Relaxed structures: Rh4ZnGe2

In Rh4ZnGe2, every Rh atom was replaced by Cu, Pt or Au. Each began in the structure of Rh4ZnGe2, and the atoms and the lattice relaxed within its symmetry.

Cu4ZnGe2 (P4/mmm), relaxed in PBEsol:
{"group": "P4/mmm", "cell": {"a": 4.008, "c": 5.973}, "sites": [["Cu", "4i", 0, 0.5, 0.2723], ["Ge", "1b", 0, 0, 0.5], ["Ge", "1c", 0.5, 0.5, 0], ["Zn", "1a", 0, 0, 0]]}

Pt4ZnGe2 (P4/mmm), relaxed in PBEsol:
{"group": "P4/mmm", "cell": {"a": 3.95, "c": 6.93}, "sites": [["Ge", "1b", 0, 0, 0.5], ["Ge", "1c", 0.5, 0.5, 0], ["Pt", "4i", 0, 0.5, 0.2601], ["Zn", "1a", 0, 0, 0]]}

Au4ZnGe2 (P4/mmm), unstable to distortion according to a learned potential, relaxed in PBEsol:
{"group": "P4/mmm", "cell": {"a": 4.424, "c": 6.34}, "sites": [["Au", "4i", 0, 0.5, 0.2644], ["Ge", "1b", 0, 0, 0.5], ["Ge", "1c", 0.5, 0.5, 0], ["Zn", "1a", 0, 0, 0]]}

Au4ZnGe2 (P4/mmm), held on the lattice of Rh4ZnGe2, relaxed in r2SCAN:
{"group": "P4/mmm", "cell": {"a": 4.143, "c": 5.831}, "sites": [["Au", "4i", 0, 0.5, 0.2643], ["Ge", "1b", 0, 0, 0.5], ["Ge", "1c", 0.5, 0.5, 0], ["Zn", "1a", 0, 0, 0]]}

Au4ZnGe2 (P4/mmm), held on the lattice of Rh4ZnGe2, relaxed in PBEsol:
{"group": "P4/mmm", "cell": {"a": 4.127, "c": 5.809}, "sites": [["Au", "4i", 0, 0.5, 0.2646], ["Ge", "1b", 0, 0, 0.5], ["Ge", "1c", 0.5, 0.5, 0], ["Zn", "1a", 0, 0, 0]]}
